Relaxed structures from a DFT study of Ru(CH2C(CH)CH2)(CO)3 adsorbed on Ru(10-15)

They can include metastable forms and reference structures, such as a clean host or a free molecule. Learned potentials proposed many of the starting structures, and made any amorphous part.

A slab (C7H5O3Ru101), relaxed in rev-vdW-DF2 with the first 50 atoms held:
116
Lattice="14.2115 0 0 -6.4626 11.9131 0 0 0 25" pbc="T T F"
Ru 7.378 0.919 6
Ru 6.086 3.301 6
Ru 4.793 5.684 6
Ru 3.501 8.067 6
Ru 2.208 10.449 6
Ru 0.273 0.148 6.134
Ru -1.02 2.53 6.134
Ru -2.312 4.913 6.134
Ru -3.605 7.296 6.134
Ru -4.897 9.678 6.134
Ru 4.793 1.058 6.803
Ru 3.501 3.441 6.803
Ru 2.208 5.824 6.803
Ru 0.916 8.206 6.803
Ru -0.377 10.589 6.803
Ru 11.899 0.287 6.937
Ru 10.607 2.67 6.937
Ru 9.314 5.053 6.937
Ru 8.022 7.435 6.937
Ru 6.729 9.818 6.937
Ru 2.208 1.198 7.607
Ru 0.916 3.581 7.607
Ru -0.377 5.963 7.607
Ru -1.669 8.346 7.607
Ru -2.962 10.729 7.607
Ru 9.314 0.427 7.741
Ru 8.022 2.81 7.741
Ru 6.729 5.192 7.741
Ru 5.437 7.575 7.741
Ru 4.144 9.957 7.741
Ru -0.377 1.338 8.411
Ru -1.669 3.72 8.411
Ru -2.962 6.103 8.411
Ru -4.254 8.485 8.411
Ru -5.547 10.868 8.411
Ru 6.729 0.567 8.544
Ru 5.437 2.949 8.544
Ru 4.144 5.332 8.544
Ru 2.852 7.714 8.544
Ru 1.559 10.097 8.544
Ru 11.25 1.477 9.214
Ru 9.957 3.86 9.214
Ru 8.665 6.242 9.214
Ru 7.372 8.625 9.214
Ru 6.08 11.008 9.214
Ru 4.144 0.706 9.348
Ru 2.852 3.089 9.348
Ru 1.559 5.471 9.348
Ru 0.267 7.854 9.348
Ru -1.026 10.237 9.348
Ru 8.675 1.617 10.009
Ru 7.367 4.003 10.006
Ru 6.08 6.392 10.011
Ru 4.788 8.772 10.008
Ru 3.502 11.151 10.011
Ru 1.568 0.84 10.118
Ru 0.277 3.23 10.116
Ru -1.011 5.608 10.115
Ru -2.303 7.996 10.123
Ru -3.607 10.377 10.114
Ru 6.068 1.751 10.764
Ru 4.778 4.144 10.797
Ru 3.494 6.528 10.801
Ru 2.208 8.908 10.799
Ru 0.91 11.281 10.802
Ru 13.177 0.975 10.936
Ru 11.88 3.365 10.944
Ru 10.597 5.741 10.941
Ru 9.301 8.132 10.948
Ru 8.013 10.498 10.954
Ru 3.458 1.906 11.624
Ru -1.694 11.4 11.632
Ru 10.588 1.114 11.73
Ru 9.318 3.514 11.702
Ru 2.192 4.266 11.659
Ru 7.98 5.903 11.733
Ru 0.893 6.651 11.661
Ru 6.695 8.283 11.7
Ru -0.4 9.055 11.661
Ru 5.416 10.652 11.739
Ru 0.872 2.012 12.335
Ru -0.41 4.391 12.339
Ru -1.645 6.784 12.337
Ru -3 9.184 12.341
Ru -4.304 11.523 12.344
Ru 8.012 1.261 12.464
Ru 6.749 3.658 12.498
Ru 5.373 6.007 12.475
Ru 4.093 8.392 12.474
Ru 2.8 10.777 12.472
Ru 12.593 2.179 13.092
Ru 11.317 4.586 13.146
Ru 10.044 6.977 13.101
Ru 8.698 9.323 13.14
Ru 7.398 11.743 13.097
Ru 2.891 6.205 13.234
Ru 1.602 8.59 13.232
Ru 5.418 1.404 13.255
Ru 4.165 3.86 13.283
Ru 0.321 10.947 13.28
C 7.571 2.787 14.246
Ru 8.508 4.779 14.209
C 8.414 6.832 14.222
H 8.486 2.101 14.274
O 7.865 7.804 14.733
C 10.304 4.044 14.859
C 6.443 2.144 14.965
C 5.157 2.819 15.082
C 6.436 0.699 15.171
H 5.223 3.933 15.182
H 7.426 0.218 15.273
H 5.676 0.29 15.843
H 4.42 2.377 15.761
O 10.724 3.467 15.807
C 7.784 4.943 15.937
O 7.315 5.031 16.99

A slab (C7H5O3Ru101), relaxed in rev-vdW-DF2 with the first 50 atoms held:
116
Lattice="14.2115 0 0 -6.4626 11.9131 0 0 0 25" pbc="T T F"
Ru 7.378 0.919 6
Ru 6.086 3.301 6
Ru 4.793 5.684 6
Ru 3.501 8.067 6
Ru 2.208 10.449 6
Ru 0.273 0.148 6.134
Ru -1.02 2.53 6.134
Ru -2.312 4.913 6.134
Ru -3.605 7.296 6.134
Ru -4.897 9.678 6.134
Ru 4.793 1.058 6.803
Ru 3.501 3.441 6.803
Ru 2.208 5.824 6.803
Ru 0.916 8.206 6.803
Ru -0.377 10.589 6.803
Ru 11.899 0.287 6.937
Ru 10.607 2.67 6.937
Ru 9.314 5.053 6.937
Ru 8.022 7.435 6.937
Ru 6.729 9.818 6.937
Ru 2.208 1.198 7.607
Ru 0.916 3.581 7.607
Ru -0.377 5.963 7.607
Ru -1.669 8.346 7.607
Ru -2.962 10.729 7.607
Ru 9.314 0.427 7.741
Ru 8.022 2.81 7.741
Ru 6.729 5.192 7.741
Ru 5.437 7.575 7.741
Ru 4.144 9.957 7.741
Ru -0.377 1.338 8.411
Ru -1.669 3.72 8.411
Ru -2.962 6.103 8.411
Ru -4.254 8.485 8.411
Ru -5.547 10.868 8.411
Ru 6.729 0.567 8.544
Ru 5.437 2.949 8.544
Ru 4.144 5.332 8.544
Ru 2.852 7.714 8.544
Ru 1.559 10.097 8.544
Ru 11.25 1.477 9.214
Ru 9.957 3.86 9.214
Ru 8.665 6.242 9.214
Ru 7.372 8.625 9.214
Ru 6.08 11.008 9.214
Ru 4.144 0.706 9.348
Ru 2.852 3.089 9.348
Ru 1.559 5.471 9.348
Ru 0.267 7.854 9.348
Ru -1.026 10.237 9.348
Ru 8.67 1.618 10.024
Ru 7.375 4.006 10.017
Ru 6.081 6.391 10.016
Ru 4.788 8.771 10.007
Ru 3.502 11.152 10.012
Ru 1.569 0.846 10.125
Ru 0.275 3.232 10.122
Ru -1.014 5.608 10.117
Ru -2.304 7.998 10.12
Ru -3.606 10.384 10.112
Ru 6.082 1.761 10.763
Ru 4.78 4.136 10.795
Ru 3.493 6.524 10.8
Ru 2.209 8.906 10.797
Ru 0.912 11.289 10.8
Ru 13.17 0.977 10.94
Ru 10.591 5.739 10.94
Ru 9.3 8.135 10.945
Ru 11.874 3.367 10.95
Ru 8.01 10.501 10.953
Ru 3.462 1.894 11.623
Ru -0.404 9.043 11.644
Ru -1.704 11.415 11.638
Ru 10.583 1.11 11.735
Ru 9.312 3.502 11.723
Ru 2.187 4.258 11.651
Ru 7.982 5.911 11.721
Ru 0.899 6.644 11.654
Ru 6.694 8.281 11.703
Ru 5.415 10.65 11.738
Ru 0.862 2.017 12.338
Ru -0.416 4.396 12.343
Ru -1.643 6.796 12.335
Ru -2.995 9.192 12.333
Ru -4.31 11.526 12.347
Ru 7.96 1.222 12.493
Ru 6.738 3.644 12.531
Ru 5.379 6.023 12.477
Ru 4.096 8.393 12.474
Ru 2.805 10.771 12.475
Ru 12.585 2.181 13.099
Ru 11.313 4.598 13.139
Ru 10.065 7.008 13.094
Ru 8.709 9.339 13.14
Ru 7.394 11.743 13.098
Ru 5.399 1.328 13.245
Ru 2.894 6.207 13.233
Ru 1.607 8.573 13.229
Ru 0.303 10.928 13.235
Ru 4.17 3.806 13.277
Ru 8.492 4.916 14.227
C 8.479 6.963 14.277
C 7.403 3.115 14.444
H 8.106 2.261 14.622
C 10.234 3.976 14.764
O 7.932 7.932 14.795
C 6.086 2.854 15.048
C 5.085 3.898 15.215
C 5.788 1.481 15.361
H 5.479 4.904 15.39
H 6.632 0.853 15.666
O 10.589 3.281 15.661
H 4.851 1.274 15.891
H 4.263 3.635 15.899
C 8.006 5.116 16.036
O 7.719 5.225 17.149

A slab (C7H5O3Ru101), relaxed in rev-vdW-DF2 with the first 50 atoms held:
116
Lattice="14.2115 0 0 -6.4626 11.9131 0 0 0 25" pbc="T T F"
Ru 7.378 0.919 6
Ru 6.086 3.301 6
Ru 4.793 5.684 6
Ru 3.501 8.067 6
Ru 2.208 10.449 6
Ru 0.273 0.148 6.134
Ru -1.02 2.53 6.134
Ru -2.312 4.913 6.134
Ru -3.605 7.296 6.134
Ru -4.897 9.678 6.134
Ru 4.793 1.058 6.803
Ru 3.501 3.441 6.803
Ru 2.208 5.824 6.803
Ru 0.916 8.206 6.803
Ru -0.377 10.589 6.803
Ru 11.899 0.287 6.937
Ru 10.607 2.67 6.937
Ru 9.314 5.053 6.937
Ru 8.022 7.435 6.937
Ru 6.729 9.818 6.937
Ru 2.208 1.198 7.607
Ru 0.916 3.581 7.607
Ru -0.377 5.963 7.607
Ru -1.669 8.346 7.607
Ru -2.962 10.729 7.607
Ru 9.314 0.427 7.741
Ru 8.022 2.81 7.741
Ru 6.729 5.192 7.741
Ru 5.437 7.575 7.741
Ru 4.144 9.957 7.741
Ru -0.377 1.338 8.411
Ru -1.669 3.72 8.411
Ru -2.962 6.103 8.411
Ru -4.254 8.485 8.411
Ru -5.547 10.868 8.411
Ru 6.729 0.567 8.544
Ru 5.437 2.949 8.544
Ru 4.144 5.332 8.544
Ru 2.852 7.714 8.544
Ru 1.559 10.097 8.544
Ru 11.25 1.477 9.214
Ru 9.957 3.86 9.214
Ru 8.665 6.242 9.214
Ru 7.372 8.625 9.214
Ru 6.08 11.008 9.214
Ru 4.144 0.706 9.348
Ru 2.852 3.089 9.348
Ru 1.559 5.471 9.348
Ru 0.267 7.854 9.348
Ru -1.026 10.237 9.348
Ru 8.671 1.622 10.017
Ru 7.383 4.008 10.005
Ru 6.084 6.384 10.009
Ru 4.795 8.767 10.009
Ru 3.504 11.152 10.013
Ru 1.564 0.845 10.13
Ru 0.277 3.234 10.126
Ru -1.024 5.609 10.125
Ru -2.311 7.994 10.134
Ru -3.618 10.372 10.092
Ru 6.069 1.758 10.803
Ru 4.789 4.142 10.801
Ru 3.493 6.522 10.796
Ru 2.196 8.912 10.806
Ru 0.9 11.275 10.812
Ru 13.162 0.985 10.937
Ru 11.882 3.35 10.94
Ru 10.593 5.728 10.919
Ru 9.296 8.133 10.891
Ru 7.997 10.52 10.925
Ru 3.471 1.889 11.642
Ru 0.867 6.635 11.63
Ru -0.414 9.031 11.649
Ru -1.686 11.434 11.585
Ru 10.576 1.118 11.741
Ru 9.292 3.502 11.735
Ru 2.184 4.267 11.654
Ru 8.004 5.88 11.748
Ru 6.705 8.261 11.742
Ru 5.416 10.643 11.751
Ru 0.862 2.035 12.334
Ru -0.419 4.391 12.338
Ru -1.699 6.76 12.331
Ru -3.003 9.093 12.402
Ru -4.335 11.567 12.425
Ru 7.961 1.262 12.476
Ru 6.695 3.647 12.465
Ru 5.381 6.009 12.48
Ru 4.097 8.385 12.469
Ru 2.853 10.787 12.498
Ru 12.576 2.204 13.094
Ru 11.295 4.561 13.085
Ru 9.908 6.878 13.111
Ru 8.572 9.285 13.107
Ru 7.352 11.732 13.088
Ru 4.195 3.809 13.233
Ru 2.891 6.205 13.228
Ru 5.489 1.447 13.254
Ru 1.63 8.563 13.271
Ru 0.314 11.019 13.319
Ru -2.249 10.989 14.064
C 2.681 0.287 14.384
C -2.774 9.028 14.529
C 1.731 10.22 14.554
H -1.916 8.422 14.863
C -4.058 8.479 14.998
O 2.189 1.032 15.17
C 10.096 7.048 15.238
C 8.983 9.314 15.196
H -5.035 10.335 15.535
H -3.182 6.581 15.572
H 9.198 6.662 15.736
H 8.145 8.83 15.715
O 2.154 10.34 15.658
C -1.379 11.199 15.75
O -0.912 11.3 16.804
